Relaxed point defects in SrAl2O4 (P63)

Each is one defect in a periodic cell, named by the atoms that it adds and removes. Nearby atoms may have rearranged, and its site needn't be the most stable one. Unless it was free, the lattice is the bulk crystal's, which may come from another functional.

One interstitial Ca atom (Al36CaO72Sr18, charge +2), loosely relaxed in r2SCAN:
127
Lattice="8.9048 0 -8.4006 -4.4524 7.7118 -8.4006 4.4524 7.7118 8.4006" pbc="T T T"
Sr 4.375 7.338 -12.678
Ca 5.975 10.339 -12.558
O 2.814 8.527 -10.977
Al 7.234 12.815 -10.98
Al 2.829 5.177 -10.885
Al 7.365 7.591 -10.909
O 5.964 8.71 -10.893
Al 3.102 10.248 -10.846
O 4.44 5.86 -10.699
O -0.075 8.383 -10.606
O 6.086 3.44 -10.51
O 7.204 11.126 -10.473
Al 1.5 7.78 -10.087
O 1.586 6.035 -10.009
Al 5.812 5.08 -9.939
O 7.189 6.162 -9.919
Al 5.986 10.08 -9.767
O 4.387 10.778 -9.755
O 1.723 8.382 -8.451
O 5.285 4.864 -8.283
Sr -0.017 5.177 -8.279
Sr 4.468 7.606 -8.31
Sr 4.451 12.921 -8.262
Sr 8.878 5.206 -8.239
O 6.488 9.524 -8.236
Al 1.583 7.863 -6.782
Al 5.817 5.124 -6.638
O 2.939 6.776 -6.552
O 6.075 6.861 -6.571
Al 6.074 10.104 -6.629
O 6.118 11.865 -6.558
O -2.87 6.913 -6.545
O 0.058 7.04 -6.472
O 7.437 14.51 -6.482
O 2.943 11.983 -6.414
O 9.067 1.902 -6.321
O 1.576 4.205 -6.284
O 7.347 4.308 -6.327
O 4.486 9.464 -6.301
O 8.963 6.971 -6.077
O 1.643 9.366 -5.894
O 6.216 1.661 -5.78
Al -1.454 7.634 -5.818
O -1.578 9.414 -5.753
Al 3.084 10.346 -5.776
Al 7.341 12.881 -5.823
Al 7.62 2.699 -5.711
O 4.503 4.502 -5.657
Al 2.908 5.222 -5.748
Al 7.374 7.651 -5.717
O 7.379 9.403 -5.715
O 8.98 12.29 -5.627
Sr 0.064 5.213 -4.37
Sr 4.436 12.813 -4.322
O 11.094 4.841 -4.244
O -1.552 7.059 -4.169
O 6.855 13.185 -4.162
Sr 4.464 2.536 -4.062
O 2.476 5.66 -4.107
O 7.014 7.186 -4.068
Sr 4.4 7.646 -4.109
O 3.256 10.635 -4.05
O 8.188 3.003 -4.042
Sr 8.673 5.458 -3.979
Sr 0.417 10.346 -4.018
Sr 8.977 10.321 -4.025
O 1.495 0.919 -2.528
Al -1.315 2.589 -2.483
O 11.735 8.561 -2.491
O -0.064 13.481 -2.511
Al 2.863 15.24 -2.514
Al 2.843 5.246 -2.446
Al 7.235 7.629 -2.389
Al 3.085 10.317 -2.337
O 6.059 3.427 -2.192
O 2.85 3.504 -2.17
O 4.449 5.921 -2.222
O 8.796 8.42 -2.167
O -0.056 8.471 -2.158
O 2.851 8.58 -2.216
O 7.321 11.164 -2.186
O 5.832 8.6 -2.081
O 10.405 6.056 -1.855
O 1.576 11.12 -1.898
Al 10.385 7.812 -1.681
Al 1.576 2.413 -1.643
Al 5.81 5.059 -1.559
O 1.553 6.049 -1.578
O 7.283 6.027 -1.635
Al 1.446 7.792 -1.524
Al 6.021 10.226 -1.471
O 4.453 10.994 -1.507
Al 1.242 12.806 -1.533
O 2.65 13.842 -1.473
O -0.018 3.109 -1.405
Sr 4.502 2.503 -0.22
O 2.09 1.753 -0.078
Sr 8.966 10.249 -0.139
Sr 4.404 7.711 0.041
O 10.569 8.276 0.006
Sr 0.03 10.228 0.02
Sr 0.024 15.408 -0.013
O 5.325 4.805 0.098
O 0.591 12.721 0.101
O 1.494 8.213 0.178
O 6.562 9.938 0.155
Al 1.725 2.401 1.461
O 1.911 4.129 1.503
Al 5.862 5.119 1.724
Al 10.514 7.871 1.716
Al 1.318 12.891 1.696
O 6.095 6.864 1.771
Al 6.053 10.182 1.797
Al 1.529 7.837 1.888
O 4.427 9.508 1.908
O 2.816 11.988 1.901
O 9.009 7.02 2.04
O 2.927 6.806 2.172
Al 2.926 5.1 2.556
Al 7.445 7.58 2.626
Al 3.089 10.395 2.622
O 1.647 9.405 2.654
O 4.583 4.564 2.782
O 7.242 9.314 2.755
Sr 4.539 7.725 4.079
O 7.304 6.905 4.244
O 3.61 10.687 4.276

One interstitial Ca atom (Al36CaO72Sr18), loosely relaxed in r2SCAN:
127
Lattice="8.9048 0 -8.4006 -4.4524 7.7118 -8.4006 4.4524 7.7118 8.4006" pbc="T T T"
Ca 4.448 7.72 -15.035
Sr 4.454 7.713 -11.738
O 5.99 3.467 -10.646
Al 2.976 5.214 -10.597
Al 7.357 7.681 -10.598
O 0.009 8.507 -10.648
Al 3.03 10.242 -10.594
O 7.364 11.166 -10.644
O 1.523 6.009 -10.002
O 7.396 6.027 -10
O 4.444 11.104 -10
O 4.468 5.825 -9.877
O 2.813 8.644 -9.879
O 6.083 8.668 -9.879
Al 6.009 4.973 -9.746
Al 1.304 7.737 -9.749
Al 6.049 10.429 -9.747
Sr 8.861 4.917 -8.203
Sr -0.171 5.296 -8.2
Sr 4.672 12.925 -8.199
O 6.221 4.401 -8.11
Sr 4.453 7.712 -8.09
O 0.701 7.843 -8.113
O 6.438 10.898 -8.111
O 8.87 2.286 -6.607
O -2.472 6.609 -6.611
O 6.949 14.253 -6.61
Al 5.869 4.963 -6.492
Al 1.36 7.859 -6.494
Al 6.125 10.315 -6.493
O 5.989 6.717 -6.441
O 2.818 6.877 -6.449
O 4.545 9.542 -6.446
O 1.378 4.298 -6.342
O 8.944 6.758 -6.346
O 3.032 12.079 -6.343
O 4.268 4.378 -6.082
O 7.43 9.221 -6.079
O 1.656 9.534 -6.072
O 6.093 1.649 -6.001
O -1.616 9.325 -6
O 8.881 12.158 -6.006
Al 2.764 5.24 -5.802
Al 7.437 7.487 -5.8
Al 3.155 10.409 -5.798
Al 7.522 2.565 -5.523
O 7.11 4.268 -5.484
O 0.132 7.12 -5.501
Al -1.545 7.629 -5.528
O 6.104 11.741 -5.491
Al 7.378 12.945 -5.526
Sr 4.502 2.621 -4.13
O 2.6 5.518 -4.082
O 7.285 7.207 -4.079
Sr 4.455 7.715 -4.094
Sr 0.017 10.219 -4.13
Sr 8.837 10.301 -4.13
O 3.482 10.413 -4.079
O 7.928 2.247 -3.855
O -2.019 7.434 -3.858
O 7.457 13.454 -3.858
Sr 8.676 5.09 -3.78
Sr 0.071 5.366 -3.784
Sr 4.614 12.68 -3.782
O 1.629 0.939 -2.792
Al -1.426 2.705 -2.794
Al 11.729 5.124 -2.795
O 11.733 8.653 -2.791
O 0 13.544 -2.795
Al 3.058 15.309 -2.796
Al 2.948 5.25 -2.395
Al 7.341 7.64 -2.391
Al 3.076 10.247 -2.392
O 6.044 3.505 -2.153
O 4.519 5.987 -2.157
O 0.017 8.437 -2.163
O 2.93 8.519 -2.152
O 7.301 11.193 -2.159
O 2.965 3.514 -2.127
O 8.835 8.524 -2.123
O 5.916 8.628 -2.15
O 1.563 11.1 -2.128
O 0.035 3.199 -1.922
O 10.573 6.143 -1.923
O 2.752 13.798 -1.923
Al 1.622 2.44 -1.831
Al 10.436 7.897 -1.829
Al 1.303 12.799 -1.834
O 1.588 6.031 -1.584
O 7.345 6.069 -1.585
O 4.431 11.036 -1.582
Al 5.873 5.108 -1.476
Al 1.488 7.786 -1.478
Al 6.001 10.244 -1.476
O 1.808 1.766 -0.212
O 10.93 8.396 -0.212
O 0.623 12.973 -0.217
Sr 4.349 2.556 -0.024
Sr 4.453 7.71 0.022
Sr 8.974 10.202 -0.022
Sr 0.037 10.382 -0.022
O 5.38 4.854 0.167
O 1.506 8.339 0.166
O 6.472 9.954 0.168
O 2.137 4.107 1.232
O 8.735 7.51 1.232
O 2.49 11.529 1.236
Al 1.658 2.448 1.413
Al 10.411 7.924 1.412
Al 1.287 12.768 1.41
Al 5.916 5.134 1.802
Al 1.486 7.736 1.801
Al 5.955 10.269 1.801
O 2.955 6.762 1.944
O 6.026 6.893 1.944
O 4.376 9.484 1.938
Al 2.935 5.074 2.446
Al 7.498 7.718 2.445
Al 2.927 10.348 2.444
O 4.585 4.539 2.776
O 1.638 9.187 2.774
O 7.133 9.414 2.778
Sr 4.453 7.715 3.747
O 2.14 5.014 4.001
O 7.946 7.058 4.001
O 3.278 11.058 4.002
Sr 4.456 7.71 7.254

One interstitial Ca atom (Al36CaO72Sr18, charge +1, atomic moments summing to 0.4 μB), loosely relaxed in r2SCAN:
127
Lattice="8.9048 0 -8.4006 -4.4524 7.7118 -8.4006 4.4524 7.7118 8.4006" pbc="T T T"
Ca 4.445 7.72 -15.008
O 3.025 5.767 -12.271
O 3.487 9.926 -12.268
Sr 4.454 7.712 -11.677
O 5.985 3.464 -10.646
Al 2.979 5.216 -10.615
Al 7.353 7.683 -10.615
O 0.009 8.511 -10.65
Al 3.03 10.238 -10.612
O 7.367 11.163 -10.646
O 1.531 6.014 -10.02
O 7.388 6.031 -10.019
O 4.443 11.094 -10.017
O 4.469 5.816 -9.884
O 2.805 8.646 -9.885
O 6.089 8.674 -9.885
Al 1.298 7.734 -9.75
Al 6.014 4.97 -9.748
Al 6.049 10.435 -9.748
Sr 8.875 4.948 -8.238
Sr -0.149 5.269 -8.234
Sr 4.638 12.922 -8.234
O 6.239 4.406 -8.111
Sr 4.453 7.712 -8.099
O 0.697 7.826 -8.115
O 6.426 10.911 -8.112
O 8.874 2.273 -6.563
O -2.488 6.614 -6.564
O 6.958 14.263 -6.563
Al 5.872 4.968 -6.498
Al 1.364 7.854 -6.5
Al 6.12 10.314 -6.499
O 1.38 4.298 -6.357
O 5.993 6.721 -6.435
O 8.944 6.759 -6.36
O 2.821 6.873 -6.442
O 4.541 9.543 -6.44
O 3.032 12.078 -6.36
O 4.273 4.371 -6.108
O 7.434 9.228 -6.104
O 1.649 9.533 -6.098
O 6.112 1.622 -5.976
O -1.649 9.324 -5.975
O 8.896 12.186 -5.98
Al 2.77 5.228 -5.811
Al 7.445 7.498 -5.808
Al 3.142 10.41 -5.808
Al 7.508 2.58 -5.515
O 7.1 4.274 -5.474
O 0.143 7.127 -5.49
Al -1.525 7.634 -5.52
O 6.103 11.729 -5.481
Al 7.372 12.923 -5.518
Sr 4.483 2.633 -4.128
O 2.609 5.469 -4.087
O 7.323 7.24 -4.084
Sr 4.455 7.713 -4.089
Sr 0.036 10.229 -4.128
Sr 8.838 10.277 -4.128
O 3.435 10.432 -4.085
O -2.052 7.445 -3.87
Sr 8.681 5.11 -3.776
Sr 0.086 5.353 -3.779
Sr 4.594 12.674 -3.774
O 1.625 0.938 -2.781
Al -1.428 2.703 -2.789
Al 11.733 5.123 -2.791
O 11.736 8.65 -2.779
O 0.002 13.548 -2.783
Al 3.057 15.311 -2.791
Al 2.947 5.239 -2.392
Al 7.351 7.645 -2.388
Al 3.066 10.254 -2.39
O 6.048 3.503 -2.176
O 4.516 5.98 -2.169
O 0.013 8.434 -2.184
O 2.924 8.523 -2.166
O 5.923 8.631 -2.163
O 7.299 11.198 -2.182
O 2.963 3.505 -2.096
O 8.844 8.526 -2.092
O 1.555 11.106 -2.097
O 0.031 3.192 -1.913
O 10.582 6.143 -1.913
O 2.748 13.804 -1.913
Al 1.617 2.435 -1.812
Al 10.444 7.895 -1.809
Al 1.301 12.806 -1.813
O 1.59 6.036 -1.595
O 7.339 6.069 -1.595
O 4.433 11.031 -1.592
Al 5.871 5.102 -1.489
Al 1.484 7.79 -1.491
Al 6.006 10.246 -1.488
O 1.77 1.743 -0.191
O 10.969 8.373 -0.189
O 0.622 13.018 -0.194
Sr 4.346 2.554 -0.017
Sr 4.453 7.71 0.012
Sr 8.977 10.203 -0.015
Sr 0.036 10.386 -0.014
O 5.385 4.841 0.155
O 1.494 8.341 0.154
O 6.48 9.962 0.156
O 2.124 4.109 1.238
O 8.74 7.497 1.24
O 2.499 11.541 1.244
Al 1.651 2.456 1.422
Al 10.408 7.913 1.423
Al 1.297 12.772 1.421
Al 5.914 5.133 1.789
Al 1.488 7.737 1.789
Al 5.956 10.267 1.789
O 2.955 6.762 1.935
O 6.025 6.891 1.935
O 4.378 9.485 1.931
Al 2.937 5.079 2.443
Al 7.491 7.716 2.444
Al 2.931 10.344 2.442
O 4.587 4.537 2.767
O 1.636 9.186 2.766
O 7.135 9.415 2.77
Sr 4.453 7.716 3.743
O 2.149 5.022 4.003
O 7.935 7.06 4.002
O 3.278 11.05 4.004
Sr 4.457 7.709 7.259
